Relaxed structures from a DFT study of the aqueous equilibrium [CeF5(H2O)2]⁻ + F⁻ ⇌ [CeF6]²⁻ + 2 H2O

They can include metastable forms and fragments. Learned potentials proposed many of the starting structures.

A dissolved species (1 Ce and 6 F atoms, charge -2, singlet), relaxed in B3LYP-D4 in a continuum of water:
7
pbc="F F F"
Ce 0.001 -0.001 -0.001
F -0.771 1.687 -1.147
F -1.297 -1.354 -1.115
F 0.772 -1.686 1.148
F -1.574 0.288 1.48
F 1.294 1.354 1.117
F 1.575 -0.288 -1.482

A dissolved species with 12 outer waters (1 Ce, 6 F, 24 H and 12 O atoms, charge -2, singlet), relaxed in B3LYP-D4 in a continuum of water:
43
pbc="F F F"
Ce 1.986 -0.163 -1.638
F 1.035 1.691 -2.294
F 0.489 -1.326 -2.633
F 2.941 -2.012 -0.968
F 0.699 -0.199 0.18
F 3.436 0.987 -0.478
F 3.266 -0.164 -3.407
O -2.98 1.718 -0.454
H -3.852 1.89 -0.068
H -2.358 2.332 0.024
O -1.212 3.286 0.863
H -0.71 2.663 1.441
H -0.522 3.602 0.231
O 2.63 2.954 1.241
H 3 2.248 0.668
H 1.924 2.499 1.749
O 2.437 0.117 -5.977
H 2.769 0.023 -5.058
H 3.215 0.37 -6.495
O -0.575 0.045 4.331
H -1.286 -0.456 3.859
H -1.042 0.587 4.985
O -2.473 -3.166 -0.735
H -2.326 -2.228 -0.459
H -3.318 -3.159 -1.209
O -2.451 -1.347 2.87
H -3.346 -1.042 3.085
H -2.294 -1.048 1.933
O 0.944 3.953 -0.762
H 1.587 3.699 -0.058
H 0.959 3.186 -1.374
O -1.939 -0.69 0.294
H -0.971 -0.53 0.228
H -2.362 0.158 0.003
O 0.426 1.528 2.235
H 0.528 0.847 1.534
H 0.101 1.039 3.029
O -2.633 -4.054 1.947
H -2.607 -3.842 0.988
H -2.578 -3.173 2.373
O 3.048 -4.321 -2.388
H 3.021 -3.503 -1.845
H 3.396 -4.999 -1.79

A dissolved species with 12 outer waters (1 Ce, 6 F, 24 H and 12 O atoms, charge -2, singlet), relaxed in B3LYP-D4 in a continuum of water:
43
pbc="F F F"
Ce -0.611 -0.493 -0.104
F -1.682 1.247 -0.954
F -1.981 -1.799 -1.183
F 0.279 -2.272 0.78
F -1.932 -0.338 1.616
F 0.886 0.734 0.875
F 0.701 -0.5 -1.884
O 1.693 3.863 -1.275
H 1.196 3.213 -1.832
H 2.444 3.363 -0.921
O -2.412 2.115 2.716
H -2.302 1.2 2.378
H -2.501 2.664 1.895
O 0.361 2.639 2.772
H -0.603 2.48 2.891
H 0.629 1.937 2.142
O 0.065 4.644 0.844
H 0.651 4.369 0.1
H 0.248 3.993 1.562
O 2.542 -2.484 -2.217
H 1.907 -1.737 -2.17
H 2.057 -3.221 -1.778
O -1.329 -4.162 -2.331
H -1.614 -3.292 -1.97
H -1.145 -3.994 -3.268
O -2.418 3.531 0.353
H -2.199 2.742 -0.186
H -1.55 3.99 0.471
O -4.636 2.3 4.328
H -3.836 2.251 3.749
H -4.514 3.111 4.844
O 4.457 -1.707 -0.392
H 5.317 -1.905 -0.79
H 3.795 -2.003 -1.065
O 0.981 -4.336 -0.833
H 0.755 -3.659 -0.159
H 0.177 -4.369 -1.408
O 0.218 2.109 -2.797
H -0.591 2.026 -2.254
H 0.615 1.222 -2.696
O 1.738 -6.745 0.262
H 1.472 -5.88 -0.135
H 2.671 -6.847 0.024

A dissolved species with 12 outer waters (1 Ce, 6 F, 28 H and 14 O atoms, charge -2, singlet), relaxed in B3LYP-D4 in a continuum of water:
49
pbc="F F F"
Ce 1.689 1.703 1.816
F 2.33 0.999 -0.185
F 3.714 1.734 2.518
F 1.862 3.801 1.241
F -0.421 1.684 1.018
F 0.906 2.264 3.729
F 1.527 -0.396 2.378
O -2.138 -0.421 0.529
O -1.005 2.285 -1.617
H -2.003 -0.46 -0.444
H -1.522 0.283 0.822
H -0.803 2.085 -0.679
H -1.212 3.247 -1.624
O 1.574 4.917 -1.218
H 1.683 4.091 -1.746
H 1.707 4.607 -0.295
O 0.913 -3.444 -0.066
H 1.008 -2.572 -0.527
H 0.08 -3.364 0.436
O -1.63 -2.947 1.24
H -1.84 -1.99 1.044
H -2.398 -3.298 1.716
O 0.102 -4.997 -2.16
H 0.484 -4.461 -1.417
H 0.483 -4.615 -2.964
O 1.153 -1.131 -1.483
H 1.542 -0.368 -1.007
H 0.255 -0.843 -1.758
O 0.259 -2.582 3.305
H 0.734 -1.78 2.995
H -0.421 -2.74 2.614
O -1.787 4.127 1.344
H -1.613 4.517 0.462
H -1.345 3.258 1.305
O 1.647 2.414 -2.453
H 0.681 2.322 -2.282
H 2.042 1.911 -1.712
O -1.447 -0.33 -2.167
H -1.944 -0.629 -2.943
H -1.418 0.653 -2.21
O -2.388 -3.861 -1.425
H -2.126 -3.564 -0.531
H -1.572 -4.277 -1.78
O -1.135 5.018 -1.262
H -1.491 5.741 -1.799
H -0.144 5.106 -1.288
O 1.98 -4.723 3.187
H 2.079 -5.024 4.102
H 1.366 -3.948 3.244

A dissolved species with 12 outer waters (1 Ce, 6 F, 28 H and 14 O atoms, charge -2, singlet), relaxed in B3LYP-D4 in a continuum of water:
49
pbc="F F F"
Ce 0.404 -0.42 1.205
F 1.169 -0.503 -0.901
F 2.122 -1.631 1.603
F 1.852 1.293 1.196
F -1.057 1.27 1.173
F 0.477 0.07 3.389
F -0.713 -2.073 1.993
O -1.565 -1.079 -0.47
O -0.581 3.455 -0.424
H -1.452 -0.592 -1.328
H -2.427 -0.811 -0.117
H -0.771 2.685 0.153
H 0.394 3.411 -0.566
O 2.142 3.036 -0.802
H 2.721 3.746 -0.485
H 2.138 2.368 -0.077
O 0.014 -3.703 -3.505
H -0.603 -3.747 -2.741
H -0.298 -2.94 -4.046
O -1.409 2.748 -2.9
H -1.167 3.054 -1.984
H -2.372 2.844 -2.954
O -0.196 2.373 4.635
H -1.01 2.617 4.139
H 0.038 1.493 4.265
O 0.996 -4.613 -0.068
H 0.074 -4.416 -0.333
H 1.517 -4.018 -0.652
O 1.862 -1.419 5.167
H 1.696 -1.007 6.028
H 1.355 -0.869 4.529
O -2.375 2.826 2.93
H -1.937 2.265 2.25
H -2.363 3.72 2.557
O -0.816 -1.46 -4.927
H -0.754 -0.819 -4.174
H -0.138 -1.175 -5.558
O 2.134 -2.83 -1.944
H 1.818 -1.974 -1.582
H 1.428 -3.107 -2.576
O -0.722 0.124 -2.724
H -0.949 1.086 -2.804
H 0.121 0.067 -2.225
O -1.479 -3.747 -1.14
H -1.58 -2.802 -0.873
H -2.361 -4.141 -1.061
O 1.742 3.465 2.891
H 1.803 2.7 2.282
H 1.079 3.177 3.556
